Relaxed point defects in TiBa2O4 (I4/mmm)

Each is one defect in a periodic cell, named by the atoms that it adds and removes. Nearby atoms may have rearranged, and its site needn't be the most stable one. Unless it was free, the lattice is the bulk crystal's, which may come from another functional.

One O vacancy (Ba18O35Ti9, charge +2), relaxed in r2SCAN:
62
Lattice="-6.0086 -6.0086 -6.6738 -6.0086 6.0086 -6.6738 6.0086 -6.0086 -6.6738" pbc="T T T"
Ba -2.042 -9.969 -15.293
Ba -1.995 -6.005 -15.29
O -7.989 -4.027 -15.346
O -4.026 -4.025 -15.345
Ba -6.01 -1.998 -15.29
Ba -2.045 -2.046 -15.295
Ti -4.008 -8.004 -13.362
O -2.007 -8.013 -13.356
O -4.015 -6.011 -13.357
Ti -8.006 -4.008 -13.362
O -6.009 -4.018 -13.357
Ti -4.009 -4.007 -13.362
O -2.006 -4.01 -13.354
O -8.009 -2.009 -13.355
O -4.009 -2.009 -13.355
O 0.003 -10.106 -13.267
Ti 0.001 -7.975 -13.337
O 0.001 -6.015 -13.345
Ti 0.002 -4.004 -13.335
O 0.003 -1.938 -13.27
Ti -8.001 0.002 -13.336
O -6.007 -0.002 -13.348
Ti -4.029 0.002 -13.337
O -10.1 -0.009 -13.23
O -1.907 -0.01 -13.23
O 0 -8.035 -11.379
Ba -2.015 -6.007 -11.404
O -3.995 -3.997 -11.383
O 0.001 -3.992 -11.377
Ba -9.939 -2.076 -11.425
Ba -2.078 -2.075 -11.427
Ba -6.009 -2.013 -11.403
O -8.023 -0.003 -11.375
O -3.992 -0.002 -11.376
O -1.98 -1.985 -8.672
O 1.98 -1.983 -8.672
O -2.067 -6.011 -8.612
O 2.069 -6.01 -8.613
Ba -3.968 -3.959 -8.62
Ba -0.001 -4.01 -8.614
O -6.008 -2.059 -8.619
Ba -4.012 0.003 -8.617
O -6.007 2.051 -8.618
Ba -3.964 3.962 -8.623
Ba 0.001 0 -8.536
Ti -6.009 -6.005 -6.953
O -2.003 -4.007 -6.681
O 2.003 -4.006 -6.682
O -4.001 -2.003 -6.682
Ti -1.999 -1.995 -6.688
O 0 -1.998 -6.683
O -1.992 -0.002 -6.683
O -4.001 1.998 -6.681
Ba -3.936 -3.933 -4.756
Ba 3.936 -3.935 -4.758
Ba 0.001 -0.001 -4.773
Ba 0 -3.997 -4.73
O -2.014 -2.015 -4.709
O 2.014 -2.015 -4.71
Ba -3.992 0.002 -4.729
O -2.013 2.012 -4.709
O 0.001 -0.001 -2.074

One Ba vacancy (Ba17O36Ti9, charge -2), relaxed in r2SCAN:
62
Lattice="-6.0086 -6.0086 -6.6738 -6.0086 6.0086 -6.6738 6.0086 -6.0086 -6.6738" pbc="T T T"
O -3.904 -8.103 -15.303
Ba -2.045 -6.004 -15.289
O -3.903 -3.91 -15.302
Ba -10.027 -1.986 -15.283
Ba -6.004 -2.036 -15.291
Ba -1.988 -1.983 -15.284
Ti -0.02 -8 -13.354
O -3.973 -6.008 -13.355
Ti -7.977 -4.036 -13.41
Ti -4.043 -4.039 -13.41
O -1.966 -8.018 -13.331
O -6.007 -3.955 -13.339
O -1.981 -4.001 -13.326
O -8.01 -1.988 -13.334
O -4.006 -1.983 -13.333
O -6.01 -0.004 -13.34
O 0 -0.004 -11.481
Ba -1.985 -10.029 -11.387
O -3.994 -8.01 -11.369
Ba -2.012 -6.006 -11.421
O -4 -4.009 -11.364
Ba -6.003 -2.013 -11.416
Ba -1.984 -1.986 -11.382
O 0.008 -8.023 -11.349
O 0.004 -3.998 -11.347
O -8.025 -0.004 -11.348
O -3.99 0.002 -11.349
O -6.004 -6.01 -8.713
O -1.985 -6.013 -8.665
O 1.984 -6.008 -8.664
O -5.999 -1.984 -8.661
O -6.005 1.98 -8.662
Ba -4.021 -4.015 -8.614
Ba -0.007 -3.969 -8.613
Ba 4.021 -4.025 -8.609
O -2.091 -2.1 -8.631
Ba -3.971 -0.003 -8.621
O -2.1 2.095 -8.629
Ti -6.002 -6.001 -6.672
O -3.999 -6.01 -6.699
Ti -1.996 -6.003 -6.675
Ti 2.009 -6.004 -6.676
O 3.999 -6.01 -6.696
O -6.004 -4.002 -6.694
O -2.003 -4.034 -6.659
O 2.003 -4.028 -6.662
O 0.01 -2.053 -6.666
O -4.004 -2.012 -6.651
Ti -1.996 -1.958 -6.736
Ti 1.938 -1.959 -6.739
O -6.004 -0.002 -6.67
O -2.04 -0.002 -6.683
Ti -6.009 2.007 -6.68
O -4.023 2.007 -6.653
O -6.009 3.996 -6.694
Ba -0.01 0.006 -4.812
Ba -4.026 -4.018 -4.707
Ba -0.001 -3.997 -4.747
O -1.995 -2.007 -4.69
Ba -3.997 -0.002 -4.742
O -2.008 2.004 -4.688
Ba -4.025 4.025 -4.714

One Ti vacancy (Ba18O36Ti8, charge -3, atomic moments summing to 0.9 μB), relaxed in r2SCAN:
62
Lattice="-6.0086 -6.0086 -6.6738 -6.0086 6.0086 -6.6738 6.0086 -6.0086 -6.6738" pbc="T T T"
O -6.006 -6.008 -17.591
Ba -2.005 -6.01 -15.285
O -8.025 -3.99 -15.327
O -3.99 -3.99 -15.327
Ba -6.008 -2.006 -15.288
Ba -1.917 -1.918 -15.235
O -2.018 -7.993 -13.348
O -3.982 -6.009 -13.347
Ti -8.042 -3.973 -13.346
O -6.008 -3.988 -13.347
Ti -3.973 -3.972 -13.346
O -2.018 -4.026 -13.348
O -7.999 -2.02 -13.347
O -4.017 -2.02 -13.348
Ti -8.02 -0.002 -13.348
Ba -10.108 -1.908 -11.46
Ba -1.907 -1.908 -11.461
Ba -2.004 -6.01 -11.411
O -8.025 -3.99 -11.367
O -3.99 -3.989 -11.367
Ba -6.008 -2.004 -11.408
O 0 -7.979 -11.33
O 0 -4.041 -11.329
O -7.974 -0.001 -11.33
O -4.042 -0.001 -11.33
O -1.963 -6.01 -8.693
O 1.965 -6.01 -8.693
O -6.007 -1.969 -8.694
O -2.017 -2.022 -8.653
O 2.017 -2.021 -8.654
O -6.007 1.966 -8.693
Ba -4.091 -4.094 -8.562
Ba 4.092 -4.094 -8.562
Ba 0 -4.006 -8.614
Ba -4.002 -0.002 -8.611
Ba -4.091 4.091 -8.562
Ba 0.001 -0.001 -8.487
O -3.834 -6.01 -6.678
O 0.001 -6.01 -6.674
Ti 2.013 -6.01 -6.674
O 3.836 -6.01 -6.677
O -1.991 -3.991 -6.674
O 1.992 -3.991 -6.674
O -6.008 -3.837 -6.678
Ti -6.008 -2.015 -6.675
O -3.99 -1.985 -6.674
Ti -2.034 -2.04 -6.673
O 0 -2.023 -6.673
Ti 2.035 -2.039 -6.674
O -6.008 -0.002 -6.674
O -2.026 -0.001 -6.673
Ti -6.007 2.012 -6.675
O -3.99 1.982 -6.674
O -6.008 3.835 -6.677
Ba 0.001 -0.002 -4.864
Ba -4.1 -4.103 -4.787
Ba 4.102 -4.102 -4.788
Ba 0.001 -4.007 -4.735
O -2.017 -2.021 -4.694
O 2.017 -2.021 -4.694
Ba -4.003 -0.002 -4.737
O -0.002 -0.003 -2.428

One interstitial O atom (Ba18O37Ti9, charge -2), loosely relaxed in r2SCAN:
64
Lattice="-6.0086 -6.0086 -6.6738 -6.0086 6.0086 -6.6738 6.0086 -6.0086 -6.6738" pbc="T T T"
O -6.007 -5.996 -18.062
O -3.996 -7.999 -15.353
O -3.989 -4.001 -15.4
Ba -5.988 -5.989 -15.31
Ba -2 -5.987 -15.298
Ba -5.994 -2.03 -15.31
Ba -2.008 -2.031 -15.295
O -6.04 -4.003 -13.468
O -2.006 -8.033 -13.402
O -4.005 -6.009 -13.382
Ti -4.036 -4.022 -13.356
O -4.006 -1.987 -13.382
O -0.023 -10.009 -13.346
O -1.998 -4.003 -13.334
O -8.011 -2.033 -13.286
O -4.265 -4.003 -11.514
O 0.264 -4 -11.516
O 0.005 -8.023 -11.389
Ba -2.003 -6.003 -11.377
Ba -9.995 -1.975 -11.426
Ba -6.028 -1.983 -11.428
Ba -2.007 -2.019 -11.381
O -4.013 0.015 -11.386
O -8.012 0.014 -11.348
O -1.999 -4.006 -10.036
O 2.01 -6.013 -8.675
Ba -3.993 -4.013 -8.689
Ba -0.01 -4.004 -8.682
O -6.017 -1.997 -8.677
O -6.014 2.014 -8.722
O -2.004 2.003 -8.727
O -2.003 -6.267 -8.556
Ba 4.006 -4.009 -8.64
O -2.008 -1.738 -8.554
Ba -4.035 0.02 -8.632
Ba -4.02 3.99 -8.638
O -3.964 2.01 -6.788
O -4.017 -6.003 -6.679
Ti -2 -6.028 -6.717
O 0.005 -6.003 -6.681
Ti 2.011 -6.021 -6.695
O 4.003 -5.979 -6.728
O -2.005 -4 -6.737
O 2.025 -3.998 -6.671
Ti -6.012 -2.02 -6.699
O -4.016 -2.004 -6.679
Ti -2 -2 -6.717
O 0.006 -2 -6.677
Ti 2.01 -2.024 -6.7
O -6.01 -0.004 -6.707
Ti -6.01 1.986 -6.68
Ti -2.013 1.997 -6.693
O -6.009 4.018 -6.708
O -2.004 0.042 -6.616
Ba -3.982 -4.015 -4.773
Ba -0.025 -4.014 -4.777
Ba 4.007 -4.011 -4.767
Ba -3.993 -0.026 -4.757
Ba -0.019 -0.022 -4.753
O -2.005 -2.011 -4.674
O 1.993 -2.012 -4.717
O -2.003 2.004 -4.69
O -0.012 -0.006 -2.003
Ti -0.002 -0.011 -0.024

One interstitial O atom (Ba18O37Ti9, charge -1, atomic moments summing to 0.9 μB), loosely relaxed in r2SCAN:
64
Lattice="-6.0086 -6.0086 -6.6738 -6.0086 6.0086 -6.6738 6.0086 -6.0086 -6.6738" pbc="T T T"
O -3.997 -7.994 -15.357
O -8.008 -3.978 -15.382
O -3.992 -3.98 -15.384
Ba -5.998 -6.003 -15.315
Ba -2.008 -6.005 -15.306
Ba -6.001 -2.007 -15.313
Ba -2.005 -2.031 -15.306
O -6.032 -3.976 -13.451
O -2.006 -8.015 -13.407
O -4.013 -5.979 -13.386
Ti -4.032 -4.062 -13.358
O -3.999 -1.966 -13.374
O -8.011 -1.945 -13.354
O -0.037 -9.98 -13.341
O -1.997 -3.995 -13.338
Ti -3.985 -0.071 -13.347
Ti -0.017 -0.07 -13.349
Ti -8.01 -0.034 -13.345
O -4.211 -3.958 -11.488
O 0.211 -3.959 -11.49
O -4.01 -7.997 -11.395
O -0.002 -7.996 -11.394
Ba -2.006 -6.088 -11.45
O -8.008 -3.958 -11.385
Ba -2.004 -2.11 -11.36
Ba -9.997 -2.008 -11.441
Ba -6.029 -2.011 -11.439
O -8.012 0.048 -11.395
O -4.003 0.003 -11.383
O -0.007 0.002 -11.382
O -2.001 -4.205 -9.896
O -2.006 -6.125 -8.665
O 2.023 -5.998 -8.67
O -6.021 -1.984 -8.682
O -6.014 2.028 -8.707
Ba -4.081 -4.027 -8.638
Ba 0.076 -4.027 -8.638
Ba 4.006 -4.032 -8.636
O -2.005 -1.775 -8.597
Ba -4.02 0.005 -8.638
Ba -4.016 4.001 -8.637
O -3.97 2.033 -6.775
O -4.015 -5.978 -6.682
O 0.005 -5.978 -6.683
O 4.003 -5.994 -6.682
O -2.004 -3.97 -6.734
O 2.036 -3.971 -6.666
Ti -6.014 -2.063 -6.704
Ti -2.002 -2.052 -6.733
Ti 2.01 -2.063 -6.703
O -4.019 -1.988 -6.692
O 0.008 -1.988 -6.692
O -6.005 0.028 -6.713
Ti -6.006 1.947 -6.685
Ti -2.011 1.951 -6.715
O -6.017 4.044 -6.701
O -2.002 0.066 -6.646
Ba -4.01 -3.998 -4.763
Ba 0 -3.998 -4.762
Ba -3.994 -0.021 -4.767
Ba -0.017 -0.02 -4.764
Ba 4.008 -4.031 -4.746
O -2.005 -1.987 -4.705
O -0.023 0.01 -1.996

One interstitial Ba atom (Ba19O36Ti9, charge +2), loosely relaxed in r2SCAN:
64
Lattice="-6.0086 -6.0086 -6.6738 -6.0086 6.0086 -6.6738 6.0086 -6.0086 -6.6738" pbc="T T T"
O -5.973 -5.959 -18.057
O -3.956 -7.968 -15.317
Ba -6 -5.971 -15.279
Ba -2.009 -6.001 -15.302
O -8.001 -4.008 -15.319
Ba -5.999 -2.042 -15.277
Ba -2.007 -2.013 -15.302
O -3.91 -4.005 -15.234
O -2.001 -8.07 -13.393
O -0.06 -10.007 -13.299
O -3.992 -6.022 -13.31
O -0.016 -6.016 -13.306
O -5.97 -4.006 -13.349
Ti -4.023 -4.007 -13.295
Ti -0.057 -4.016 -13.288
O -8.012 -1.993 -13.349
O -3.991 -1.988 -13.311
O -0.015 -1.984 -13.309
Ti -4.023 -0.026 -13.347
O -1.984 -4.005 -13.072
Ba -2.009 -6.471 -11.534
Ba -2.007 -1.547 -11.53
O -8.012 0.081 -11.469
O 0.042 -8.054 -11.381
O -7.999 -4.007 -11.377
Ba -9.978 -1.985 -11.422
Ba -6.049 -1.99 -11.423
O -4.05 0.045 -11.384
O -4.142 -4.007 -11.28
O 0.168 -4.002 -11.287
Ba -1.984 -4.002 -10.003
O -2.011 -6.164 -8.741
O -2.005 -1.847 -8.74
O 2.048 -6.051 -8.645
Ba 4.007 -4.006 -8.612
O -6.057 -1.955 -8.642
Ba -4.033 0.035 -8.604
O -6.089 2.006 -8.555
Ba -4.028 3.968 -8.603
Ba -4.489 -4.007 -8.497
Ba 0.476 -4.003 -8.503
O -2.007 -4.008 -6.943
O -4.027 -5.987 -6.72
Ti -1.995 -5.988 -6.743
O 0.008 -5.986 -6.724
O 3.998 -5.947 -6.718
Ti -5.994 -1.987 -6.67
O -4.019 -2.025 -6.72
Ti -2.011 -2.015 -6.74
O 0.015 -2.025 -6.722
Ti 1.974 -1.978 -6.671
O -2.004 -0.016 -6.675
O -3.992 2.003 -6.675
Ti -2.043 2.008 -6.677
Ti -5.981 5.976 -6.672
O 2.056 -4.005 -6.628
O -2.002 -2.087 -4.794
Ba -3.971 -0.02 -4.751
Ba -3.988 -4.007 -4.734
Ba -0.017 -4.006 -4.735
Ba 4.002 -4.005 -4.731
O 1.959 -2.047 -4.708
Ba -0.046 -0.012 -4.75
O -0.053 -0.043 -1.97

One interstitial Ti atom (Ba18O36Ti10, charge +4), relaxed in r2SCAN:
64
Lattice="-6.0086 -6.0086 -6.6738 -6.0086 6.0086 -6.6738 6.0086 -6.0086 -6.6738" pbc="T T T"
O -5.99 -6.016 -18.075
O -4.045 -4.006 -15.37
O -4.011 -7.995 -15.302
Ba -2.007 -6.092 -15.336
O -8.005 -4.007 -15.279
Ba -9.983 -1.943 -15.295
Ba -6.048 -1.947 -15.286
Ba -2.006 -1.921 -15.334
Ti -3.993 -4.005 -13.557
O -1.991 -4.003 -13.455
O -2.002 -8.06 -13.404
O -4.006 -5.978 -13.371
O -4.005 -2.032 -13.37
O -8.019 -1.947 -13.398
O -0.047 -10.012 -13.294
Ti -0.002 -8.019 -13.346
O -5.929 -4.004 -13.283
O -6.049 -0.006 -13.348
Ti -4 -0.004 -13.346
Ti -8.009 0.031 -13.146
Ba -2.002 -6.261 -11.633
Ba -2.001 -1.749 -11.634
O 0.02 -8.001 -11.402
Ba -5.965 -5.965 -11.413
O -8.005 -4.006 -11.412
Ba -5.963 -2.043 -11.413
O -4.027 -0.01 -11.401
O -8.017 -0.044 -11.333
O -3.545 -4.003 -11.032
O -0.453 -4.004 -11.025
Ti -2.002 -4.008 -10.007
O -2.005 -5.556 -8.988
O -2.005 -2.459 -8.989
O -5.965 2.004 -8.697
O 1.995 -6.024 -8.628
Ba 4.003 -4.007 -8.634
O -6.006 -1.985 -8.628
Ba -3.976 -0.062 -8.619
Ba -0.042 -0.054 -8.613
Ba -4.271 -4.005 -8.4
Ba 0.261 -4.005 -8.394
Ti -6.053 1.998 -6.887
O -3.978 -6.012 -6.677
O 4.003 -5.959 -6.73
O -3.973 -2 -6.676
O -0.036 -1.997 -6.674
Ti 1.997 -1.998 -6.673
O -2.009 -0.059 -6.722
O -6.002 0.039 -6.697
Ti -2.04 2.008 -6.679
O -6 3.975 -6.695
Ti -5.999 5.998 -6.672
O 2.047 -4.005 -6.618
O -4.051 2.005 -6.613
O -2.006 -4.007 -6.541
Ti -2.007 -2.028 -6.469
Ba -4.082 -4.006 -4.691
Ba 0.074 -4.006 -4.692
Ba 4.004 -4.01 -4.722
O -2.008 -1.959 -4.656
O 1.982 -1.993 -4.728
Ba -4.062 0.038 -4.733
Ba -4.059 3.968 -4.731
O 0.002 -0.015 -1.954

O in place of one Ba atom (Ba17O37Ti9, charge -2), loosely relaxed in r2SCAN:
63
Lattice="-6.0086 -6.0086 -6.6738 -6.0086 6.0086 -6.6738 6.0086 -6.0086 -6.6738" pbc="T T T"
O -7.179 -4.833 -15.885
Ba -2.034 -5.998 -15.282
O -3.874 -3.935 -15.262
Ba -6.043 -2.16 -15.297
Ba -2.002 -2.005 -15.274
Ti -0.024 -11.987 -13.364
O -1.981 -8.016 -13.363
Ti -4.067 -7.94 -13.425
Ti -4.065 -4.02 -13.373
O -9.989 -0.036 -13.379
O -3.977 -6.032 -13.342
O -6.015 -3.974 -13.264
O -1.952 -4.038 -13.302
Ti -0.027 -3.983 -13.341
O -8.02 -2.074 -13.274
O -4.001 -2.03 -13.315
O -6.007 -0.058 -13.341
Ti -8.02 -3.989 -13.168
O 0.046 -0.074 -11.527
O -0.002 -8.03 -11.363
Ba -2.009 -6.029 -11.408
Ba -5.964 -1.976 -11.381
Ba -1.971 -1.942 -11.352
O -4.004 -0.024 -11.363
O -3.974 -4.033 -11.341
O 0.025 -4.027 -11.332
O -8.024 -0.044 -11.334
O 1.985 -6.063 -8.665
O -5.982 -2.01 -8.663
O -2.158 2.14 -8.656
O -1.981 -6.076 -8.644
Ba -4.019 -4.025 -8.601
Ba -0.02 -3.991 -8.602
Ba 4.013 -4.026 -8.582
O -2.093 -2.144 -8.588
O 2.085 -2.107 -8.635
Ba -3.86 0.021 -8.625
O -5.97 1.955 -8.643
Ba -4.038 4.027 -8.597
Ti -2.023 -5.979 -6.662
Ti 1.96 -6.015 -6.697
O 4.01 -6.041 -6.713
O 1.971 -4.073 -6.696
O -6.009 -4.046 -6.708
O -0.003 -2.078 -6.651
Ti -5.998 -1.952 -6.699
Ti -1.974 -1.929 -6.702
O -5.989 -0.036 -6.671
O -6.006 3.944 -6.701
O -2.002 -4.092 -6.639
O -4.016 -2.046 -6.639
O -2.05 -0.028 -6.596
O -3.972 1.977 -6.615
Ba 3.993 -4.007 -4.783
Ba 0.027 -0.03 -4.791
Ba -4.083 -4.042 -4.673
Ba 0 -4.023 -4.736
O -1.997 -2.056 -4.67
O 1.996 -2.024 -4.699
Ba -4.043 -0.056 -4.709
Ba -4.073 4.057 -4.679
O -2.003 1.975 -4.62
O 0.02 -0.049 -2.057

O in place of one Ba atom (Ba17O37Ti9, charge -4), relaxed in r2SCAN:
63
Lattice="-6.0086 -6.0086 -6.6738 -6.0086 6.0086 -6.6738 6.0086 -6.0086 -6.6738" pbc="T T T"
Ti -6.007 -6.009 -20.001
O -5.733 -6.01 -18.228
O -3.906 -8.1 -15.291
Ba -2.022 -6.008 -15.268
O -3.9 -3.911 -15.289
Ba -10.038 -1.97 -15.265
Ba -5.99 -2.019 -15.261
O -8.103 -3.696 -15.171
Ba -1.994 -1.976 -15.242
Ti -4.019 -7.98 -13.385
Ti -7.964 -4.03 -13.382
Ti -4.017 -4.036 -13.384
O -1.982 -7.98 -13.333
Ti 0.012 -7.998 -13.332
O -3.972 -6.007 -13.341
O -0.015 -6.009 -13.298
O -1.982 -4.036 -13.33
Ti 0.013 -4.02 -13.332
O -5.998 -3.949 -13.304
O -3.998 -1.993 -13.325
Ti -8.008 0 -13.323
Ti -4.019 0.001 -13.293
O -1.99 0 -13.312
O -7.998 -1.951 -13.229
Ba -6.006 -6.008 -11.48
Ba -2.007 -6.009 -11.395
Ba -10.008 -1.999 -11.36
Ba -6.011 -2.023 -11.391
O -4.236 0.001 -11.442
O -4.007 -7.992 -11.341
O 0.02 -8.008 -11.321
O -8.003 -4.008 -11.292
O -4.007 -4.024 -11.34
O 0.021 -4.01 -11.321
Ba -1.936 -1.937 -11.27
O -8.008 0 -11.29
O -1.893 -0.002 -9.937
O -6.008 -6.008 -8.735
O -1.976 -6.009 -8.685
O 2.019 -6.008 -8.688
Ba -3.88 -0.001 -8.653
Ba -4.03 -4.039 -8.591
Ba 0.018 -3.989 -8.588
Ba 4.013 -4.031 -8.569
O -6.004 -1.998 -8.64
O -6.005 1.998 -8.64
O -2.094 -2.313 -8.497
O -3.947 -6.009 -6.77
O -0.015 -6.008 -6.743
O -6.001 -3.991 -6.686
O 2.01 -4.014 -6.654
Ti -1.956 -1.98 -6.707
O -2.02 0 -6.652
O -6.001 3.991 -6.686
O -1.99 -4.058 -6.554
O 0.01 -2.059 -6.631
O -4.024 -2.008 -6.613
O -4.023 2.008 -6.613
Ba -4 -4.01 -4.686
Ba -0.002 -3.985 -4.718
Ba -3.979 0 -4.731
Ba 4.073 -4.075 -4.596
O -1.995 -2.002 -4.618

O in place of one Ba atom (Ba17O37Ti9, charge -1, atomic moments summing to 0.8 μB), loosely relaxed in r2SCAN:
63
Lattice="-6.0086 -6.0086 -6.6738 -6.0086 6.0086 -6.6738 6.0086 -6.0086 -6.6738" pbc="T T T"
Ba -2.055 -5.997 -15.285
O -3.899 -3.917 -15.272
Ba -5.981 -2.017 -15.253
Ba -1.996 -2.006 -15.282
Ti -0.007 -7.972 -13.352
Ti -4.067 -7.918 -13.421
Ti -4.094 -3.997 -13.375
O -1.991 -8.027 -13.348
O -3.974 -6.03 -13.333
O 0.003 -6.045 -13.331
O -6.02 -3.973 -13.27
O -1.954 -4.029 -13.317
Ti -0.062 -3.979 -13.342
O -8.013 -2.098 -13.349
O -4.006 -2.025 -13.311
O -6.002 -0.045 -13.333
Ti -8.022 -3.992 -13.111
O 0.045 -0.059 -11.528
Ba -2.016 -6.014 -11.399
O -3.984 -4.027 -11.351
O 0.067 -4.016 -11.363
Ba -5.966 -1.961 -11.382
Ba -1.986 -1.948 -11.359
O -8.024 -0.069 -11.361
O -0.016 -8.048 -11.341
O -3.995 -0.015 -11.347
O -1.152 0.983 -9.159
O -1.975 -6.074 -8.652
O 1.978 -6.066 -8.661
O -5.994 -2.004 -8.658
O -1.974 1.949 -8.689
Ba -4.011 -4.019 -8.608
Ba -0.012 -3.972 -8.61
Ba 4.003 -4.02 -8.578
O -2.11 -2.116 -8.592
O 2.087 -2.112 -8.625
Ba -4.013 -0.053 -8.584
O -5.969 1.947 -8.649
Ba -4.044 4.022 -8.599
Ti -6.024 -5.979 -6.698
O -3.979 -6.047 -6.716
Ti -2.024 -5.952 -6.672
Ti 1.973 -5.985 -6.679
O 4.009 -6.041 -6.715
O -2.003 -4.077 -6.654
O 1.98 -4.072 -6.681
O -6.013 -4.04 -6.714
Ti -1.968 -1.901 -6.704
O -3.928 1.968 -6.703
O -5.999 3.951 -6.704
O -0.007 -2.077 -6.644
O -4.035 -2.037 -6.637
O -2.052 -0.011 -6.586
Ba 3.991 -4.008 -4.812
Ba 0.038 -0.045 -4.772
Ba -4.056 -4.028 -4.692
Ba -0.007 -3.997 -4.723
O -2.013 -2.042 -4.677
O 2.009 -2.029 -4.68
Ba -4.054 -0.055 -4.707
Ba -4.085 4.079 -4.686
O -2.014 1.995 -4.595
O 0.036 -0.055 -2.054

O in place of one Ba atom (Ba17O37Ti9, charge -3, atomic moments summing to 0.8 μB), relaxed in r2SCAN:
63
Lattice="-6.0086 -6.0086 -6.6738 -6.0086 6.0086 -6.6738 6.0086 -6.0086 -6.6738" pbc="T T T"
O -5.778 -6.007 -18.182
Ba -1.976 -10.033 -15.255
O -3.896 -8.117 -15.29
Ba -2.031 -6.01 -15.269
O -3.894 -3.899 -15.289
Ba -10.031 -1.969 -15.258
Ba -5.992 -2.012 -15.252
Ba -1.975 -1.985 -15.255
O -8.08 -3.728 -15.205
Ti -4.035 -7.973 -13.399
Ti -7.962 -4.035 -13.396
Ti -4.034 -4.044 -13.398
O -1.979 -7.977 -13.334
Ti 0.01 -8.001 -13.325
O -3.978 -6.008 -13.345
O -0.009 -6.009 -13.295
O -1.979 -4.04 -13.333
Ti 0.01 -4.016 -13.325
O -5.994 -3.949 -13.305
O -3.989 -1.99 -13.317
Ti -8.015 0 -13.309
Ti -4.005 0 -13.303
O -1.977 0 -13.304
Ti -0.004 0 -13.3
O -7.993 -1.958 -13.246
Ba -6.005 -6.008 -11.456
Ba -1.974 -9.959 -11.353
Ba -2.016 -6.008 -11.393
Ba -1.974 -2.058 -11.354
Ba -10.008 -2 -11.366
Ba -6.002 -2.024 -11.393
O -4.113 0.002 -11.376
O -4 -7.991 -11.338
O 0.013 -8.004 -11.319
O -8.001 -4.008 -11.309
O -3.999 -4.024 -11.338
O 0.015 -4.012 -11.319
O -7.999 0.001 -11.295
O -2.038 -0.002 -10.034
O -5.996 -6.009 -8.71
O -1.95 -6.008 -8.658
O 2.034 -6.009 -8.653
Ba -4.023 -4.04 -8.585
Ba 0.017 -3.997 -8.579
O -5.998 -1.986 -8.639
Ba -4.008 -0.001 -8.58
O -5.999 1.984 -8.639
O -2.073 -2.282 -8.531
O -3.948 -6.009 -6.735
O 0.023 -6.008 -6.678
O -6.002 -3.99 -6.671
Ti -1.954 -1.974 -6.722
O -2.024 0 -6.679
O -6.001 3.99 -6.672
O -1.985 -4.05 -6.571
O 2.02 -4.018 -6.644
O 0.014 -2.059 -6.632
O -4.021 -2.003 -6.621
O -4.021 2.004 -6.622
Ba -4 -4.007 -4.691
Ba 0.007 -3.983 -4.719
Ba -3.966 0.001 -4.717
O -1.992 -1.999 -4.635

O in place of one Ti atom (Ba18O37Ti8, charge -2), loosely relaxed in r2SCAN:
63
Lattice="-6.0086 -6.0086 -6.6738 -6.0086 6.0086 -6.6738 6.0086 -6.0086 -6.6738" pbc="T T T"
Ba -2.038 -9.852 -15.308
O -4.026 -7.988 -15.282
Ba -2.007 -6.01 -15.272
O -8.038 -3.961 -15.31
O -3.989 -4.004 -15.3
Ba -6.026 -2.06 -15.297
Ba -2.008 -2.119 -15.292
O -3.955 -1.98 -13.362
Ti -8.069 -0.03 -13.358
O -2.043 -7.957 -13.312
O -4.009 -5.991 -13.284
O -2.015 -4.058 -13.316
Ti -0.003 -4.061 -13.299
O -5.987 -3.978 -13.314
Ti -3.984 -4.035 -13.302
O 0.055 -2.278 -13.27
O -7.994 -2.01 -13.34
O -5.927 -0.013 -13.346
Ba -1.852 -10.125 -11.456
O -3.848 0.007 -11.454
Ba -1.988 -6.024 -11.369
O -8.003 -3.969 -11.356
Ba -5.987 -2.009 -11.407
Ba -1.865 -1.903 -11.45
O -7.959 -0.008 -11.359
O 0.022 -7.978 -11.326
O 0.014 -4.111 -11.293
O -4.003 -3.99 -11.33
O -0.014 -0.007 -10.938
O -1.929 -6.019 -8.672
O 1.999 -6.002 -8.675
O -6 -1.927 -8.719
O -5.998 1.941 -8.7
Ba -0.021 -3.978 -8.616
O -2.027 -2.051 -8.63
Ba -3.971 -0.016 -8.616
Ba -4.08 -4.031 -8.548
Ba -0.003 -0.01 -8.487
Ba -4.083 3.991 -8.528
O 4.146 -5.901 -6.913
O -3.849 -6.024 -6.742
Ti 1.915 -6.04 -6.746
O -1.984 -4.01 -6.664
O 2.032 -4.001 -6.679
O -6.013 -3.786 -6.717
O -3.977 -1.985 -6.66
O -5.991 -0.021 -6.673
O -3.962 1.94 -6.655
Ti -2.015 -2.066 -6.64
Ti -5.976 -1.998 -6.644
O -0.007 -2.032 -6.624
Ti 2.031 -2.039 -6.617
O -1.998 0.002 -6.634
Ti -2.039 2.01 -6.643
Ba -4.146 -4.167 -4.79
Ba -0.025 -0.008 -4.807
Ba -4.136 4.125 -4.763
Ba 0.015 -4.032 -4.725
O -2.004 -2.048 -4.668
Ba -3.985 -0.019 -4.712
O 1.974 -2.006 -4.645
O -0.377 0.106 -2.271
O -0.536 -0.185 -0.817
